Relaxed surfaces of GeAl2O5 (C2/c)

Miller indices refer to the conventional cell with roughly a = 9.5 Å, b = 4.8 Å, c = 6.6 Å, beta = 111.1°. A slab's termination, or an adsorbate's site, needn't be the most stable one. Unless it was free, the lattice is the bulk crystal's, which may come from another functional.

A (10-1) slab (32 Al, 16 Ge and 80 O atoms), relaxed in r2SCAN with the first 52 atoms held:
128
Lattice="9.4037 0 0 0 9.6612 0 0 0 25.8819" pbc="T T F"
O 8.731 3.145 10.772
O 4.03 4.101 10.772
O 8.731 7.975 10.772
O 4.03 8.932 10.772
Ge 2.349 0 10.985
Ge 7.051 2.415 10.985
Ge 2.349 4.831 10.985
Ge 7.051 7.246 10.985
O 0.668 0.729 11.198
O 5.37 1.686 11.198
O 0.668 5.56 11.198
O 5.37 6.516 11.198
Al 3.799 2.469 11.555
Al 8.501 4.777 11.555
Al 3.799 7.3 11.555
Al 8.501 9.608 11.555
O 1.887 3.195 11.835
O 6.589 4.051 11.835
O 1.887 8.026 11.835
O 6.589 8.881 11.835
O 2.936 0.967 12.572
O 7.638 1.448 12.572
O 2.936 5.798 12.572
O 7.638 6.279 12.572
O 3.985 3.195 13.31
O 8.687 4.051 13.31
O 3.985 8.026 13.31
O 8.687 8.881 13.31
Al 2.073 2.469 13.59
Al 6.775 4.777 13.59
Al 2.073 7.3 13.59
Al 6.775 9.608 13.59
O 5.204 0.729 13.947
O 0.502 1.686 13.947
O 5.204 5.56 13.947
O 0.502 6.516 13.947
Ge 3.523 0 14.16
Ge 8.225 2.415 14.16
Ge 3.523 4.831 14.16
Ge 8.225 7.246 14.16
O 6.544 3.145 14.372
O 1.843 4.101 14.372
O 6.544 7.975 14.372
O 1.843 8.932 14.372
Al 0.272 0.054 14.73
Al 4.974 2.362 14.73
Al 0.272 4.884 14.73
Al 4.974 7.192 14.73
O 7.763 0.78 15.01
O 3.061 1.635 15.01
O 7.763 5.611 15.01
O 3.061 6.466 15.01
Ge 0.974 0.029 6.729
Ge 5.676 7.217 6.729
O 1.278 7.886 6.787
O 5.98 9.022 6.787
O 1.332 3.197 6.945
O 6.034 4.049 6.945
O 2.835 0.65 7.302
O 7.537 6.596 7.302
O 7.432 1.737 7.465
O 2.73 5.509 7.465
Al 9.061 2.505 7.559
Al 4.359 4.741 7.559
Al 9.074 7.419 7.556
Al 4.372 9.488 7.556
O 3.998 7.828 7.743
O 8.7 9.079 7.743
O 4.012 3.018 7.891
O 8.714 4.228 7.891
Ge 5.844 2.559 7.967
Ge 1.142 4.687 7.967
Al 7.15 0.009 8.321
Al 2.44 2.137 8.276
Al 7.142 5.109 8.276
Al 2.448 7.237 8.321
O 5.356 0.885 8.616
O 0.654 6.361 8.616
O 0.664 1.683 8.727
O 5.366 5.563 8.727
O 6.433 3.387 9.443
O 1.731 3.859 9.443
O 6.432 8.344 9.432
O 1.73 8.564 9.432
O 7.499 0.837 10.097
O 2.809 1.602 10.078
O 7.511 5.644 10.078
O 2.797 6.409 10.097
Al 0.893 2.338 10.449
Al 5.595 4.908 10.449
Al 5.644 0.015 10.489
Al 0.942 7.23 10.489
O 8.848 3.379 15.737
O 4.146 3.867 15.737
O 8.848 8.209 15.737
O 4.146 8.698 15.737
O 0.464 0.823 16.408
O 5.165 1.593 16.408
O 0.464 5.653 16.408
O 5.166 6.423 16.408
Al 8.031 0.051 16.828
Al 3.329 2.364 16.828
Al 8.031 4.881 16.828
Al 3.329 7.195 16.828
O 1.778 3.197 17.204
O 6.48 4.049 17.204
O 1.778 8.027 17.204
O 6.48 8.88 17.204
Ge 0.04 2.451 17.411
Ge 4.742 4.795 17.411
Ge 0.04 7.282 17.411
Ge 4.742 9.626 17.411
O 3.048 0.721 17.605
O 7.75 1.694 17.605
O 3.048 5.551 17.605
O 7.75 6.525 17.605
Al 1.36 0.048 17.819
Al 6.061 2.367 17.82
Al 1.36 4.878 17.82
Al 6.061 7.198 17.819
O 4.371 3.185 18.167
O 9.073 4.061 18.167
O 4.371 8.015 18.167
O 9.073 8.892 18.167
O 5.505 0.926 18.792
O 0.803 1.489 18.792
O 5.504 5.757 18.792
O 0.803 6.32 18.792

A (001) slab (16 Al, 8 Ge and 40 O atoms), relaxed in r2SCAN:
64
Lattice="5.325 0 0 -0.9428 8.6102 0 0 0 26.5017" pbc="T T F"
O 4.063 6.891 6.657
O 0.074 1.577 7.238
Ge 4.396 8.432 7.342
O 3.842 4.133 7.523
O 0.78 8.527 7.913
Al 3.981 5.716 8.055
Al 4.63 2.915 8.381
O 1.099 3.466 8.434
Al 1.635 1.735 8.5
O 3.271 8.118 8.68
O 0.207 6.059 8.932
Al 1.574 7.28 8.912
O 3.318 1.844 9.078
O 2.599 5.81 9.378
Ge 1.119 4.666 9.808
O 0.504 1.43 9.901
Ge 4.195 0.608 10.198
O 4.872 3.76 10.385
O 1.696 8.104 10.519
O 2.015 3.567 10.994
O 4.129 7.847 11.103
Al 0.636 2.462 11.488
O 1.016 6.018 11.613
Al 2.783 6.759 11.622
O 4.052 1.71 11.71
Al 3.613 3.628 11.801
Al 0.416 7.956 11.864
O 3.742 5.392 12.227
O 1.491 1.113 12.335
O 0.052 3.549 12.926
O 2.233 7.9 12.986
Ge 0.036 5.412 13.145
Ge 3.021 1.162 13.357
O -0.119 7.285 13.515
O 3.005 3.026 13.576
O 1.565 5.461 14.167
O 4.64 1.182 14.275
Al 1.698 7.229 14.638
Al 4.769 2.947 14.701
O 4.33 4.865 14.792
O 2.041 0.557 14.889
Al -0.669 8.426 14.879
Al 2.421 4.112 15.014
O 3.31 7.338 15.399
O 1.042 3.008 15.507
O 0.418 7.081 15.983
O 3.51 2.815 16.116
Ge 4.187 5.967 16.304
O 2.553 5.145 16.6
Ge 1.938 1.909 16.694
O 0.458 0.765 17.124
O -0.261 4.731 17.423
O 2.85 0.516 17.569
Al 0.54 7.905 17.589
O 4.168 7.066 17.821
Al 1.422 4.839 18.002
O 1.958 3.109 18.068
Al 3.752 3.659 18.121
Al 4.401 0.858 18.447
O 1.334 6.658 18.589
O 4.54 2.442 18.979
Ge 3.043 6.753 19.16
O 2.983 4.997 19.264
O 3.376 8.294 19.844
